Relaxed structures: Fm-3m Ag(100) on Fm-3m LiF(100)

5 cells of Ag(100) on 5 of LiF(100), with [03-1] along [01-3]; the film is strained by −2.9% and −2.9% in the plane and +3.8% along its normal. The learned potential PET-MAD placed the film on the substrate, for up to three pairs of terminations. DFT then relaxed up to 6 Å on each side of the interface, with the rest of the substrate held and the rest of the film rigid, and the same atoms of each slab alone.

The interface (Ag30F45Li45), relaxed in r2SCAN+rVV10:
120
Lattice="2.8046 5.6093 0 -5.6093 2.8046 0 0 0 43.2" pbc="T T F"
F -1.398 1.402 6.987
F -4.202 4.207 6.987
F -1.398 4.207 6.987
F 1.407 4.207 6.987
F -1.398 7.011 6.987
Li -2.803 2.803 7.069
Li 0.001 2.803 7.069
Li -2.803 5.607 7.069
Li 0.001 5.607 7.069
Li -2.803 8.412 7.069
Li -1.398 1.404 9.002
F -5.607 2.804 9.013
F -2.802 2.804 9.013
F 0.003 2.804 9.013
Li -4.203 4.209 9.002
Li -1.398 4.209 9.002
Li 1.407 4.209 9.002
F -2.802 5.609 9.013
F 0.003 5.609 9.013
Li -1.398 7.013 9.002
Li 0 0 11.002
F -1.402 1.402 11.002
Li -2.805 2.805 11.002
Li 0 2.805 11.002
F -4.207 4.207 11.002
F -1.402 4.207 11.002
F 1.402 4.207 11.002
Li -2.805 5.609 11.002
Li 0 5.609 11.002
F -1.402 7.012 11.002
F 0 0 12.986
Li -1.402 1.402 12.986
F -2.805 2.805 12.986
F 0 2.805 12.986
Li -4.207 4.207 12.986
Li -1.402 4.207 12.986
Li 1.402 4.207 12.986
F -2.805 5.609 12.986
F 0 5.609 12.986
Li -1.402 7.012 12.986
Li 0 0 14.969
F -1.402 1.402 14.969
Li -2.805 2.805 14.969
Li 0 2.805 14.969
F -4.207 4.207 14.969
F -1.402 4.207 14.969
F 1.402 4.207 14.969
Li -2.805 5.609 14.969
Li 0 5.609 14.969
F -1.402 7.012 14.969
F 0 0 16.952
Li -1.402 1.402 16.952
F -2.805 2.805 16.952
F 0 2.805 16.952
Li -4.207 4.207 16.952
Li -1.402 4.207 16.952
Li 1.402 4.207 16.952
F -2.805 5.609 16.952
F 0 5.609 16.952
Li -1.402 7.012 16.952
F -1.402 1.403 18.938
Li -2.806 2.805 18.936
Li -0.001 2.805 18.935
F -4.207 4.207 18.938
F -1.402 4.207 18.938
F 1.402 4.207 18.938
Li -2.806 5.608 18.935
Li -0.001 5.609 18.936
Li 2.803 5.609 18.936
F -1.402 7.011 18.937
Li -1.397 1.405 20.93
F -2.806 2.802 20.925
F -0.002 2.806 20.924
Li -4.211 4.212 20.936
Li -1.402 4.204 20.931
Li 1.4 4.202 20.935
F -2.801 5.61 20.925
F -0.001 5.612 20.926
F 2.804 5.607 20.924
Li -1.407 7.012 20.923
F -1.398 1.401 22.933
Li -2.814 2.807 22.884
Li -0.001 2.813 22.919
F -4.207 4.21 22.922
F -1.405 4.205 22.931
F 1.401 4.205 22.926
Li -2.797 5.599 22.897
Li 0.008 5.619 22.88
Li 2.799 5.606 22.893
F -1.404 7.015 22.944
Ag -0.493 1.166 25.789
Ag -2.153 3.424 25.804
Ag 0.089 5.078 25.831
Ag -3.853 5.648 25.806
Ag -1.591 7.328 25.76
Ag -2.445 1.446 27.874
Ag -0.197 3.12 27.891
Ag -4.125 3.68 27.863
Ag 2.056 4.811 27.874
Ag -1.883 5.375 27.88
Ag -0.476 1.161 29.992
Ag -2.161 3.407 29.992
Ag 0.086 5.09 29.992
Ag -3.841 5.649 29.992
Ag -1.597 7.334 29.994
Ag -2.438 1.443 32.103
Ag -0.195 3.126 32.103
Ag -4.121 3.687 32.103
Ag 2.049 4.809 32.103
Ag -1.877 5.37 32.103
Ag -0.482 1.157 34.227
Ag -2.165 3.401 34.227
Ag 0.079 5.083 34.227
Ag -3.848 5.644 34.227
Ag -1.604 7.327 34.227
Ag -2.446 1.438 36.319
Ag -0.202 3.121 36.319
Ag -4.129 3.681 36.319
Ag 2.042 4.803 36.319
Ag -1.885 5.364 36.319

The strained slab of Fm-3m Ag(100) alone (Ag30), relaxed in r2SCAN+rVV10:
30
Lattice="2.8046 5.6093 0 -5.6093 2.8046 0 0 0 24" pbc="T T F"
Ag -0.477 1.161 6.725
Ag -2.16 3.404 6.725
Ag 0.084 5.087 6.725
Ag -3.842 5.648 6.725
Ag -1.599 7.331 6.725
Ag -2.439 1.441 8.818
Ag -0.196 3.124 8.818
Ag -4.122 3.685 8.818
Ag 2.048 4.807 8.818
Ag -1.878 5.368 8.818
Ag -0.474 1.161 10.941
Ag -2.156 3.405 10.941
Ag 0.087 5.088 10.941
Ag -3.839 5.649 10.941
Ag -1.596 7.332 10.941
Ag -2.435 1.443 13.059
Ag -0.191 3.126 13.059
Ag -4.117 3.687 13.059
Ag 2.053 4.809 13.059
Ag -1.874 5.37 13.059
Ag -0.478 1.157 15.183
Ag -2.161 3.401 15.183
Ag 0.082 5.083 15.183
Ag -3.844 5.644 15.183
Ag -1.6 7.327 15.183
Ag -2.442 1.438 17.275
Ag -0.198 3.121 17.275
Ag -4.125 3.681 17.275
Ag 2.045 4.803 17.275
Ag -1.881 5.364 17.275
